Relaxed crystal structures

GaSiO3 (P-31m), relaxed in r2SCAN:
{"group": "P-31m", "cell": {"a": 4.842, "c": 5.652}, "sites": [["Ga", "2c", "1/3", "2/3", 0], ["Si", "2e", 0, 0, 0.2943], ["O", "6k", 0.3227, 0, 0.194]]}
